Relaxed structures from a DFT study of Hf(OMe)4 adsorbed on bare Co(0001)

They can include metastable forms and reference structures, such as a clean host or a free molecule. Learned potentials proposed many of the starting structures, and made any amorphous part.

A slab (C4Co112H12HfO4, net moment 200.2 μB), relaxed in r2SCAN+rVV10 with the first 56 atoms held:
133
Lattice="13.0347 0 0 -6.5174 11.2884 0 0 0 30" pbc="T T F"
Co 3.724 0.537 5
Co 10.242 0.537 5
Co -0.466 1.344 5
Co 6.052 1.344 5
Co 1.862 2.15 5
Co 8.38 2.15 5
Co 4.19 2.957 5
Co 10.707 2.957 5
Co 0 3.763 5
Co 6.517 3.763 5
Co 2.328 4.569 5
Co 8.845 4.569 5
Co -1.862 5.375 5
Co 4.655 5.375 5
Co 0.466 6.182 5
Co 6.983 6.182 5
Co -3.724 6.988 5
Co 2.793 6.988 5
Co -1.397 7.794 5
Co 5.121 7.794 5
Co 0.931 8.601 5
Co 7.448 8.601 5
Co -3.259 9.407 5
Co 3.259 9.407 5
Co -0.931 10.213 5
Co 5.586 10.213 5
Co -5.121 11.02 5
Co 1.397 11.02 5
Co 5.121 0.269 7.001
Co 11.638 0.269 7.001
Co 0.931 1.075 7.001
Co 7.448 1.075 7.001
Co 3.259 1.881 7.001
Co 9.776 1.881 7.001
Co -0.931 2.688 7.001
Co 5.586 2.688 7.001
Co 1.397 3.494 7.001
Co 7.914 3.494 7.001
Co 3.724 4.3 7.001
Co 10.242 4.3 7.001
Co -0.466 5.107 7.001
Co 6.052 5.107 7.001
Co 1.862 5.913 7.001
Co 8.38 5.913 7.001
Co -2.328 6.719 7.001
Co 4.19 6.719 7.001
Co 0 7.526 7.001
Co 6.517 7.526 7.001
Co -4.19 8.332 7.001
Co 2.328 8.332 7.001
Co -1.862 9.138 7.001
Co 4.655 9.138 7.001
Co 0.466 9.945 7.001
Co 6.983 9.945 7.001
Co -3.724 10.751 7.001
Co 2.793 10.751 7.001
Co 0.004 3.768 9.048
Co 8.877 4.532 9.011
Co -3.68 7.025 9.012
Co 2.8 6.998 9.047
Co 3.733 0.543 9.068
Co 10.251 0.546 9.06
Co -0.457 1.351 9.064
Co 6.06 1.353 9.06
Co 8.382 2.143 9.06
Co 1.871 2.153 9.062
Co 4.195 2.959 9.06
Co 10.717 2.972 9.088
Co 6.524 3.787 9.069
Co 2.336 4.576 9.054
Co -1.877 5.386 9.141
Co 4.67 5.372 9.085
Co 0.468 6.192 9.05
Co 6.945 6.199 9.066
Co -1.391 7.791 9.086
Co 5.138 7.811 9.085
Co 0.935 8.609 9.064
Co 7.449 8.593 9.07
Co -3.251 9.427 9.059
Co 3.264 9.416 9.058
Co -0.922 10.219 9.058
Co 5.593 10.226 9.063
Co -5.113 11.023 9.06
Co 1.402 11.025 9.071
Co 8.416 5.909 10.783
Co 5.129 0.275 10.986
Co 11.643 0.278 10.992
Co 0.945 1.07 10.988
Co 7.452 1.091 10.992
Co 3.272 1.878 10.99
Co 9.79 1.893 10.987
Co -0.923 2.685 10.989
Co 5.603 2.707 10.982
Co 1.41 3.486 10.976
Co 7.925 3.516 10.976
Co 3.729 4.295 10.983
Co -0.403 5.097 10.967
Co 1.871 5.915 10.975
Co 4.158 6.734 10.953
Co 0.007 7.535 10.991
Co -4.185 8.317 10.975
Co 2.332 8.348 10.985
Co -1.853 9.134 10.985
Co 4.661 9.153 10.984
Co 0.463 9.949 10.994
Co 6.991 9.929 10.983
Co -3.722 10.742 10.991
Co 2.795 10.76 10.989
Co 6.056 5.125 11.148
Co 6.517 7.518 11.149
Co 10.225 4.31 11.17
Co -2.344 6.727 11.166
O -2.55 5.516 12.863
O 6.376 6.307 12.873
Hf 8.425 5.926 13.339
H -0.572 5.211 13.442
H 4.411 6.655 13.461
C -1.566 5.322 13.892
C 5.398 6.493 13.909
H 8.777 2.421 14.402
H 7.022 2.666 14.429
O 8.155 4.382 14.428
O -4.296 7.476 14.405
H -3.046 9.11 14.388
H -4.78 9.475 14.403
H -1.807 4.418 14.456
H 5.364 5.599 14.536
H 5.668 7.366 14.508
H -1.561 6.191 14.554
C 7.975 3.046 14.811
C -4.014 8.795 14.791
H 7.981 2.965 15.902
H -3.988 8.869 15.882

A slab (C4Co112H12HfO4, net moment 200.2 μB), relaxed in r2SCAN+rVV10 with the first 56 atoms held:
133
Lattice="13.0347 0 0 -6.5174 11.2884 0 0 0 30" pbc="T T F"
Co 3.724 0.537 5
Co 10.242 0.537 5
Co -0.466 1.344 5
Co 6.052 1.344 5
Co 1.862 2.15 5
Co 8.38 2.15 5
Co 4.19 2.957 5
Co 10.707 2.957 5
Co 0 3.763 5
Co 6.517 3.763 5
Co 2.328 4.569 5
Co 8.845 4.569 5
Co -1.862 5.375 5
Co 4.655 5.375 5
Co 0.466 6.182 5
Co 6.983 6.182 5
Co -3.724 6.988 5
Co 2.793 6.988 5
Co -1.397 7.794 5
Co 5.121 7.794 5
Co 0.931 8.601 5
Co 7.448 8.601 5
Co -3.259 9.407 5
Co 3.259 9.407 5
Co -0.931 10.213 5
Co 5.586 10.213 5
Co -5.121 11.02 5
Co 1.397 11.02 5
Co 5.121 0.269 7.001
Co 11.638 0.269 7.001
Co 0.931 1.075 7.001
Co 7.448 1.075 7.001
Co 3.259 1.881 7.001
Co 9.776 1.881 7.001
Co -0.931 2.688 7.001
Co 5.586 2.688 7.001
Co 1.397 3.494 7.001
Co 7.914 3.494 7.001
Co 3.724 4.3 7.001
Co 10.242 4.3 7.001
Co -0.466 5.107 7.001
Co 6.052 5.107 7.001
Co 1.862 5.913 7.001
Co 8.38 5.913 7.001
Co -2.328 6.719 7.001
Co 4.19 6.719 7.001
Co 0 7.526 7.001
Co 6.517 7.526 7.001
Co -4.19 8.332 7.001
Co 2.328 8.332 7.001
Co -1.862 9.138 7.001
Co 4.655 9.138 7.001
Co 0.466 9.945 7.001
Co 6.983 9.945 7.001
Co -3.724 10.751 7.001
Co 2.793 10.751 7.001
Co 6.991 6.19 9.05
Co -3.686 6.961 9.038
Co 7.419 8.625 9.037
Co -3.248 9.449 9.028
Co -0.912 10.222 9.05
Co 3.719 0.539 9.085
Co 10.253 0.544 9.063
Co -0.459 1.35 9.053
Co 6.057 1.351 9.058
Co 1.871 2.156 9.051
Co 8.385 2.153 9.065
Co 4.196 2.963 9.063
Co 10.713 2.966 9.054
Co 0.005 3.774 9.055
Co 6.52 3.767 9.064
Co 2.337 4.578 9.061
Co 8.845 4.563 9.053
Co -1.861 5.4 9.1
Co 4.662 5.383 9.064
Co 0.474 6.19 9.052
Co 2.8 6.998 9.064
Co -1.41 7.783 9.082
Co 5.119 7.795 9.061
Co 0.937 8.61 9.056
Co 3.27 9.418 9.058
Co 5.609 10.222 9.088
Co -5.111 11.011 9.142
Co 1.409 11.028 9.07
Co -4.182 8.302 10.831
Co 5.12 0.281 10.983
Co 11.643 0.269 10.989
Co 0.916 1.136 10.973
Co 7.454 1.078 10.991
Co 3.267 1.891 10.988
Co 9.777 1.886 10.987
Co -0.938 2.705 10.979
Co 5.588 2.687 10.99
Co 1.406 3.512 10.978
Co 7.917 3.5 10.986
Co 3.729 4.314 10.99
Co 10.242 4.302 10.976
Co -0.457 5.114 10.98
Co 6.053 5.108 10.984
Co 1.866 5.925 10.984
Co 8.366 5.919 10.973
Co 4.199 6.731 10.991
Co 0.01 7.537 10.969
Co 6.541 7.532 10.984
Co 2.336 8.341 10.986
Co 4.671 9.149 10.986
Co -1.852 9.16 10.95
Co 0.467 9.949 10.99
Co 2.806 10.752 10.994
Co -3.704 10.727 11.149
Co -2.347 6.744 11.237
Co 7.013 9.911 11.178
O -4.848 10.348 12.83
O -2.521 6.889 13.216
H 0.812 0.884 13.373
Hf -3.803 8.506 13.42
C 1.318 0.026 13.835
H -1.33 5.369 13.941
H -0.573 6.98 13.926
C -1.508 6.436 14.105
H 4.885 0.055 14.17
H 2.222 0.37 14.341
H 5.774 7.726 14.379
O 7.824 7.828 14.511
O -2.583 9.541 14.462
H 6.603 6.181 14.644
H -5.881 10.851 14.553
H -0.589 9.998 14.658
C -1.575 10.45 14.804
C 6.61 7.245 14.898
H -1.824 6.596 15.14
H -1.676 10.75 15.851
H 6.469 7.353 15.977

A slab (C4Co112H12HfO4, net moment 199.9 μB), relaxed in r2SCAN+rVV10 with the first 56 atoms held:
133
Lattice="13.0347 0 0 -6.5174 11.2884 0 0 0 30" pbc="T T F"
Co 3.724 0.537 5
Co 10.242 0.537 5
Co -0.466 1.344 5
Co 6.052 1.344 5
Co 1.862 2.15 5
Co 8.38 2.15 5
Co 4.19 2.957 5
Co 10.707 2.957 5
Co 0 3.763 5
Co 6.517 3.763 5
Co 2.328 4.569 5
Co 8.845 4.569 5
Co -1.862 5.375 5
Co 4.655 5.375 5
Co 0.466 6.182 5
Co 6.983 6.182 5
Co -3.724 6.988 5
Co 2.793 6.988 5
Co -1.397 7.794 5
Co 5.121 7.794 5
Co 0.931 8.601 5
Co 7.448 8.601 5
Co -3.259 9.407 5
Co 3.259 9.407 5
Co -0.931 10.213 5
Co 5.586 10.213 5
Co -5.121 11.02 5
Co 1.397 11.02 5
Co 5.121 0.269 7.001
Co 11.638 0.269 7.001
Co 0.931 1.075 7.001
Co 7.448 1.075 7.001
Co 3.259 1.881 7.001
Co 9.776 1.881 7.001
Co -0.931 2.688 7.001
Co 5.586 2.688 7.001
Co 1.397 3.494 7.001
Co 7.914 3.494 7.001
Co 3.724 4.3 7.001
Co 10.242 4.3 7.001
Co -0.466 5.107 7.001
Co 6.052 5.107 7.001
Co 1.862 5.913 7.001
Co 8.38 5.913 7.001
Co -2.328 6.719 7.001
Co 4.19 6.719 7.001
Co 0 7.526 7.001
Co 6.517 7.526 7.001
Co -4.19 8.332 7.001
Co 2.328 8.332 7.001
Co -1.862 9.138 7.001
Co 4.655 9.138 7.001
Co 0.466 9.945 7.001
Co 6.983 9.945 7.001
Co -3.724 10.751 7.001
Co 2.793 10.751 7.001
Co 8.385 2.155 9.046
Co 5.085 7.813 8.969
Co 3.732 0.544 9.053
Co 10.249 0.537 9.052
Co -0.459 1.351 9.053
Co 6.061 1.355 9.059
Co 1.874 2.159 9.058
Co 4.199 2.963 9.062
Co 10.716 2.958 9.055
Co 0.012 3.769 9.062
Co 6.513 3.785 9.093
Co 2.344 4.579 9.058
Co 8.861 4.582 9.066
Co -1.849 5.379 9.055
Co 4.679 5.39 9.09
Co 0.48 6.186 9.068
Co 7 6.158 9.071
Co -3.734 6.999 9.093
Co 2.793 6.995 9.069
Co -1.386 7.797 9.056
Co 0.937 8.608 9.061
Co 7.496 8.642 9.076
Co -3.248 9.402 9.079
Co 3.253 9.423 9.059
Co -0.922 10.224 9.057
Co 5.62 10.209 9.096
Co -5.123 11.025 9.082
Co 1.399 11.029 9.066
Co 6.42 7.567 10.809
Co 5.125 0.275 10.982
Co 11.624 0.291 10.968
Co 0.937 1.096 10.975
Co 7.445 1.073 10.989
Co 3.263 1.89 10.986
Co 9.785 1.882 10.977
Co -0.919 2.695 10.983
Co 5.585 2.695 10.99
Co 1.409 3.507 10.986
Co 7.932 3.453 10.95
Co 3.749 4.321 10.992
Co 10.261 4.298 10.972
Co -0.447 5.109 10.99
Co 1.885 5.913 10.996
Co -2.308 6.706 10.971
Co 4.201 6.725 11.012
Co 0.015 7.526 10.988
Co 2.319 8.335 10.993
Co -1.832 9.143 10.972
Co 4.629 9.127 10.968
Co 0.475 9.951 10.99
Co -3.724 10.768 10.964
Co 2.793 10.754 10.992
Co 8.368 5.882 11.066
Co -4.145 8.316 11.108
Co 6.084 5.108 11.21
Co 6.96 9.958 11.177
O 7.342 5.654 12.861
O -4.1 8.075 13.242
O 6.681 9.778 13.205
Hf 6.951 7.755 13.252
H 7.816 3.717 13.462
H 5.164 11.127 13.612
H -2.247 8.854 13.702
C 7.761 4.731 13.875
H -3.605 9.998 13.852
H 0.289 0.378 14.028
C -3.294 8.959 14.008
C 6.134 10.803 14.013
H 8.751 5.016 14.244
H 7.037 4.745 14.694
O 5.964 7.396 14.855
H 5.988 10.431 15.031
H -3.376 8.71 15.071
H 4.522 6.079 15.502
C 4.975 7.036 15.779
H 4.187 7.794 15.808
H 5.409 6.944 16.778

A slab (C4Co112H12HfO4, net moment 199.9 μB), relaxed in r2SCAN+rVV10 with the first 56 atoms held:
133
Lattice="13.0347 0 0 -6.5174 11.2884 0 0 0 30" pbc="T T F"
Co 3.724 0.537 5
Co 10.242 0.537 5
Co -0.466 1.344 5
Co 6.052 1.344 5
Co 1.862 2.15 5
Co 8.38 2.15 5
Co 4.19 2.957 5
Co 10.707 2.957 5
Co 0 3.763 5
Co 6.517 3.763 5
Co 2.328 4.569 5
Co 8.845 4.569 5
Co -1.862 5.375 5
Co 4.655 5.375 5
Co 0.466 6.182 5
Co 6.983 6.182 5
Co -3.724 6.988 5
Co 2.793 6.988 5
Co -1.397 7.794 5
Co 5.121 7.794 5
Co 0.931 8.601 5
Co 7.448 8.601 5
Co -3.259 9.407 5
Co 3.259 9.407 5
Co -0.931 10.213 5
Co 5.586 10.213 5
Co -5.121 11.02 5
Co 1.397 11.02 5
Co 5.121 0.269 7.001
Co 11.638 0.269 7.001
Co 0.931 1.075 7.001
Co 7.448 1.075 7.001
Co 3.259 1.881 7.001
Co 9.776 1.881 7.001
Co -0.931 2.688 7.001
Co 5.586 2.688 7.001
Co 1.397 3.494 7.001
Co 7.914 3.494 7.001
Co 3.724 4.3 7.001
Co 10.242 4.3 7.001
Co -0.466 5.107 7.001
Co 6.052 5.107 7.001
Co 1.862 5.913 7.001
Co 8.38 5.913 7.001
Co -2.328 6.719 7.001
Co 4.19 6.719 7.001
Co 0 7.526 7.001
Co 6.517 7.526 7.001
Co -4.19 8.332 7.001
Co 2.328 8.332 7.001
Co -1.862 9.138 7.001
Co 4.655 9.138 7.001
Co 0.466 9.945 7.001
Co 6.983 9.945 7.001
Co -3.724 10.751 7.001
Co 2.793 10.751 7.001
Co 6.056 1.349 9.047
Co 1.87 2.161 9.047
Co 8.39 2.159 9.048
Co 10.711 2.965 9.048
Co 0.011 3.773 9.048
Co 4.666 5.38 9.047
Co 6.991 6.185 9.048
Co 2.797 6.997 9.048
Co 0.938 8.604 9.048
Co 7.458 8.61 9.048
Co -0.928 10.222 9.048
Co -5.113 11.023 9.048
Co 3.727 0.546 9.059
Co 10.256 0.522 9.134
Co -0.472 1.337 9.076
Co 4.197 2.963 9.057
Co 6.526 3.765 9.059
Co 2.339 4.58 9.058
Co 8.852 4.577 9.06
Co -1.854 5.384 9.061
Co 0.471 6.189 9.06
Co -3.716 6.994 9.06
Co -1.392 7.802 9.061
Co 5.122 7.82 9.076
Co -3.251 9.414 9.06
Co 3.28 9.432 9.134
Co 5.57 10.225 9.134
Co 1.423 11.022 9.077
Co 0.975 1.09 10.949
Co -0.923 2.734 10.95
Co 4.183 6.684 10.949
Co 0.432 9.932 10.949
Co 5.115 0.275 10.976
Co 7.425 1.108 10.95
Co 3.271 1.89 10.983
Co 9.771 1.913 10.975
Co 5.583 2.696 10.983
Co 1.408 3.506 10.976
Co 7.915 3.506 10.985
Co 3.729 4.295 10.983
Co 10.246 4.316 10.984
Co -0.459 5.122 10.986
Co 6.06 5.101 10.976
Co 1.861 5.91 10.984
Co 8.392 5.911 10.986
Co -2.324 6.723 10.991
Co -0.006 7.524 10.984
Co 6.555 7.506 10.95
Co -4.176 8.331 10.984
Co 2.312 8.314 10.973
Co -1.868 9.139 10.987
Co 7.016 9.943 10.975
Co -3.711 10.755 10.984
Co 11.694 0.333 11.144
Co 4.685 9.069 11.143
Co 2.722 10.77 11.145
O 11.982 0.659 13.255
O 4.836 8.661 13.256
O 2.296 10.846 13.255
H 7.192 0.781 13.635
H 0.811 1.467 13.632
H -0.54 2.624 13.637
H 4.465 6.657 13.604
H 0.335 10.323 13.642
Hf 4.197 10.487 13.643
H 6.175 7.143 13.666
C -0.237 1.609 13.918
C 5.154 7.45 13.918
C 1.07 11.087 13.921
H -0.339 1.486 15.001
H 5.073 7.593 15
H 1.23 11.061 15.003
O 4.188 10.487 15.553
C 4.181 10.489 16.952
H 10.79 0.222 17.332
H 5.017 9.899 17.337
H 3.249 10.06 17.329

The free adsorbate (C4H12HfO4), relaxed in r2SCAN+rVV10:
21
C4H12HfO4
Hf 0 0 -0.001
C 2.618 -0.536 -1.948
O 1.515 -0.313 -1.13
H 3.019 -1.543 -1.79
H 2.344 -0.439 -3.003
H 3.412 0.186 -1.733
C -0.5 -2.643 1.924
O -0.287 -1.528 1.12
H -0.473 -2.366 2.983
H -1.475 -3.093 1.712
H 0.272 -3.399 1.748
C -2.685 0.522 -1.861
O -1.554 0.3 -1.082
H -3.078 1.53 -1.693
H -3.472 -0.198 -1.613
H -2.449 0.418 -2.925
C 0.567 2.658 1.885
O 0.324 1.541 1.09
H -0.21 3.415 1.735
H 0.578 2.383 2.945
H 1.534 3.106 1.636

A slab (C4Co112H12HfO4, net moment 186.3 μB), relaxed in rev-vdW-DF2 with the first 56 atoms held:
133
Lattice="13.0856 0 0 -6.5428 11.3324 0 0 0 30.117" pbc="T T F"
Co 3.738 0.539 5.019
Co 10.282 0.539 5.019
Co -0.468 1.349 5.019
Co 6.076 1.349 5.019
Co 1.869 2.158 5.019
Co 8.413 2.158 5.019
Co 4.206 2.969 5.019
Co 10.749 2.969 5.019
Co 0 3.778 5.019
Co 6.542 3.778 5.019
Co 2.337 4.587 5.019
Co 8.879 4.587 5.019
Co -1.869 5.396 5.019
Co 4.673 5.396 5.019
Co 0.468 6.206 5.019
Co 7.01 6.206 5.019
Co -3.739 7.015 5.019
Co 2.804 7.015 5.019
Co -1.402 7.824 5.019
Co 5.141 7.824 5.019
Co 0.935 8.634 5.019
Co 7.477 8.634 5.019
Co -3.272 9.444 5.019
Co 3.272 9.444 5.019
Co -0.935 10.253 5.019
Co 5.608 10.253 5.019
Co -5.141 11.063 5.019
Co 1.402 11.063 5.019
Co 5.141 0.27 7.028
Co 11.683 0.27 7.028
Co 0.935 1.079 7.028
Co 7.477 1.079 7.028
Co 3.272 1.888 7.028
Co 9.814 1.888 7.028
Co -0.935 2.698 7.028
Co 5.608 2.698 7.028
Co 1.402 3.508 7.028
Co 7.945 3.508 7.028
Co 3.738 4.317 7.028
Co 10.282 4.317 7.028
Co -0.468 5.127 7.028
Co 6.076 5.127 7.028
Co 1.869 5.936 7.028
Co 8.413 5.936 7.028
Co -2.337 6.745 7.028
Co 4.206 6.745 7.028
Co 0 7.555 7.028
Co 6.542 7.555 7.028
Co -4.206 8.364 7.028
Co 2.337 8.364 7.028
Co -1.869 9.174 7.028
Co 4.673 9.174 7.028
Co 0.468 9.984 7.028
Co 7.01 9.984 7.028
Co -3.739 10.793 7.028
Co 2.804 10.793 7.028
Co 8.905 4.548 9.031
Co -3.7 7.046 9.031
Co 3.745 0.54 9.079
Co 10.289 0.543 9.074
Co -0.461 1.348 9.075
Co 6.082 1.351 9.076
Co 1.878 2.155 9.075
Co 8.413 2.15 9.075
Co 4.213 2.966 9.076
Co 10.756 2.978 9.095
Co 0.007 3.772 9.064
Co 6.545 3.792 9.088
Co 2.343 4.587 9.069
Co -1.877 5.4 9.11
Co 4.684 5.389 9.088
Co 0.473 6.214 9.064
Co 6.975 6.215 9.051
Co 2.806 7.021 9.061
Co -1.401 7.817 9.095
Co 5.155 7.836 9.088
Co 0.936 8.641 9.074
Co 7.475 8.624 9.089
Co 3.275 9.449 9.073
Co -3.267 9.455 9.075
Co -0.93 10.253 9.075
Co 5.616 10.257 9.078
Co -5.135 11.06 9.075
Co 1.406 11.064 9.081
Co 8.432 5.935 10.81
Co 5.146 0.273 11.022
Co 11.687 0.275 11.022
Co 0.943 1.074 11.021
Co 7.48 1.091 11.024
Co 3.281 1.885 11.023
Co 9.821 1.896 11.02
Co -0.918 2.694 11.017
Co 5.617 2.709 11.021
Co 1.418 3.499 11.014
Co 7.959 3.521 11.015
Co 3.739 4.311 11.015
Co -0.415 5.117 10.98
Co 1.877 5.937 11.009
Co 4.164 6.76 10.978
Co 0.013 7.559 11.016
Co -4.198 8.352 11.015
Co 2.333 8.38 11.017
Co -1.867 9.172 11.02
Co 4.672 9.189 11.016
Co 0.466 9.989 11.024
Co 7.013 9.976 11.02
Co -3.737 10.787 11.023
Co 2.805 10.802 11.023
Co 10.284 4.33 11.14
Co 6.088 5.143 11.128
Co -2.34 6.737 11.139
Co 6.548 7.542 11.127
O -2.604 5.541 12.89
O 6.369 6.335 12.885
Hf 8.422 5.938 13.369
H -0.624 5.167 13.458
H 4.389 6.713 13.452
C -1.611 5.351 13.92
C 5.375 6.526 13.914
O 8.125 4.38 14.443
O 8.726 7.497 14.442
H 8.652 2.383 14.525
H -1.887 4.483 14.537
H 5.315 5.619 14.536
H -1.553 6.258 14.542
H 5.652 7.394 14.532
H -3.123 9.15 14.54
H 6.9 2.72 14.572
H -4.874 9.495 14.552
C 7.887 3.076 14.914
C -4.1 8.797 14.912
H 7.913 3.059 16.016
H -4.091 8.807 16.014

A slab (C4Co112H12HfO4, net moment 188.5 μB), relaxed in vdW-DF2 with the first 56 atoms held:
133
Lattice="13.4975 0 0 -6.7487 11.6892 0 0 0 31.065" pbc="T T F"
Co 3.856 0.556 5.177
Co 10.606 0.556 5.177
Co -0.483 1.392 5.177
Co 6.267 1.392 5.177
Co 1.928 2.226 5.177
Co 8.678 2.226 5.177
Co 4.339 3.062 5.177
Co 11.087 3.062 5.177
Co 0 3.897 5.177
Co 6.748 3.897 5.177
Co 2.411 4.731 5.177
Co 9.159 4.731 5.177
Co -1.928 5.566 5.177
Co 4.82 5.566 5.177
Co 0.482 6.402 5.177
Co 7.231 6.402 5.177
Co -3.856 7.236 5.177
Co 2.892 7.236 5.177
Co -1.447 8.071 5.177
Co 5.303 8.071 5.177
Co 0.964 8.906 5.177
Co 7.712 8.906 5.177
Co -3.375 9.741 5.177
Co 3.375 9.741 5.177
Co -0.964 10.576 5.177
Co 5.784 10.576 5.177
Co -5.303 11.411 5.177
Co 1.447 11.411 5.177
Co 5.303 0.279 7.249
Co 12.051 0.279 7.249
Co 0.964 1.113 7.249
Co 7.712 1.113 7.249
Co 3.375 1.948 7.249
Co 10.123 1.948 7.249
Co -0.964 2.783 7.249
Co 5.784 2.783 7.249
Co 1.447 3.618 7.249
Co 8.195 3.618 7.249
Co 3.856 4.453 7.249
Co 10.606 4.453 7.249
Co -0.483 5.288 7.249
Co 6.267 5.288 7.249
Co 1.928 6.123 7.249
Co 8.677 6.123 7.249
Co -2.411 6.957 7.249
Co 4.339 6.957 7.249
Co 0 7.793 7.249
Co 6.748 7.793 7.249
Co -4.339 8.628 7.249
Co 2.411 8.628 7.249
Co -1.928 9.462 7.249
Co 4.82 9.462 7.249
Co 0.483 10.298 7.249
Co 7.231 10.298 7.249
Co -3.856 11.133 7.249
Co 2.892 11.133 7.249
Co 0.01 3.889 9.348
Co 9.189 4.694 9.323
Co 0.489 6.411 9.348
Co 2.894 7.244 9.343
Co -3.814 7.266 9.323
Co 3.866 0.557 9.368
Co 10.614 0.561 9.362
Co -0.472 1.39 9.363
Co 6.275 1.394 9.363
Co 1.939 2.222 9.363
Co 8.681 2.217 9.362
Co 4.347 3.059 9.364
Co 11.097 3.073 9.384
Co 6.752 3.913 9.376
Co 2.418 4.732 9.355
Co -1.935 5.57 9.41
Co 4.835 5.559 9.379
Co 7.198 6.41 9.351
Co -1.443 8.063 9.385
Co 5.32 8.083 9.379
Co 0.967 8.914 9.362
Co 7.71 8.895 9.377
Co 3.379 9.747 9.36
Co -3.367 9.753 9.361
Co -0.958 10.576 9.362
Co 5.794 10.58 9.366
Co -5.294 11.407 9.363
Co 1.453 11.412 9.37
Co 8.698 6.123 11.173
Co -0.417 5.276 11.316
Co 4.288 6.976 11.314
Co 5.31 0.282 11.366
Co 12.057 0.285 11.365
Co 0.976 1.106 11.365
Co 7.716 1.127 11.367
Co 3.387 1.943 11.367
Co 10.133 1.955 11.362
Co -0.944 2.778 11.361
Co 5.796 2.794 11.363
Co 1.466 3.606 11.356
Co 8.21 3.632 11.353
Co 3.856 4.446 11.357
Co 1.938 6.123 11.35
Co 0.015 7.797 11.36
Co -4.329 8.615 11.354
Co 2.408 8.646 11.359
Co -1.923 9.462 11.363
Co 4.819 9.48 11.359
Co 0.48 10.304 11.368
Co 7.236 10.29 11.364
Co -3.853 11.124 11.367
Co 2.894 11.143 11.367
Co 10.609 4.458 11.495
Co 6.27 5.298 11.481
Co -2.41 6.957 11.493
Co 6.748 7.79 11.479
O 6.625 6.51 13.348
O -2.731 5.708 13.355
Hf 8.693 6.104 13.852
H -0.753 5.347 13.966
H 4.655 6.903 13.961
C -1.736 5.508 14.414
C 5.629 6.693 14.409
O 8.385 4.525 14.946
H 8.9 2.518 15.045
H 7.156 2.856 15.023
H -2.012 4.633 15.007
H 5.564 5.779 15.005
H -1.704 6.396 15.049
H 5.925 7.533 15.041
O 8.994 7.669 14.967
H -3.278 9.34 15.079
H -5.023 9.676 15.062
C 8.122 3.198 15.405
C -4.253 8.995 15.437
H 8.106 3.183 16.498
H -4.262 9.006 16.53

The free adsorbate (C4H12HfO4), relaxed in rev-vdW-DF2:
21
C4H12HfO4
Hf -0.001 -0.002 -0.001
C -1.745 -0.37 2.803
O -1.008 -0.216 1.626
H -2.649 -0.976 2.622
H -1.142 -0.873 3.578
H -2.061 0.612 3.196
C -1.553 -1.567 -2.487
O -0.905 -0.907 -1.44
H -1.868 -0.851 -3.264
H -0.883 -2.309 -2.953
H -2.449 -2.095 -2.119
C 3.033 -1.293 0.406
O 1.756 -0.755 0.228
H 3.804 -0.514 0.286
H 3.227 -2.087 -0.335
H 3.135 -1.729 1.414
C 0.265 3.23 -0.722
O 0.152 1.872 -0.417
H 1.324 3.538 -0.745
H -0.178 3.447 -1.709
H -0.256 3.844 0.032

The free adsorbate (C4H12HfO4), relaxed in vdW-DF2:
21
C4H12HfO4
Hf 0 -0.001 0
C -1.775 -0.382 2.843
O -1.028 -0.22 1.648
H -2.705 -0.921 2.639
H -1.195 -0.949 3.578
H -2.022 0.594 3.271
C -1.571 -1.594 -2.524
O -0.91 -0.925 -1.462
H -1.824 -0.886 -3.319
H -0.926 -2.373 -2.942
H -2.493 -2.059 -2.164
C 3.083 -1.305 0.41
O 1.785 -0.759 0.239
H 3.844 -0.542 0.219
H 3.239 -2.136 -0.285
H 3.207 -1.676 1.432
C 0.262 3.282 -0.729
O 0.151 1.901 -0.425
H 1.315 3.581 -0.755
H -0.186 3.493 -1.705
H -0.253 3.879 0.029
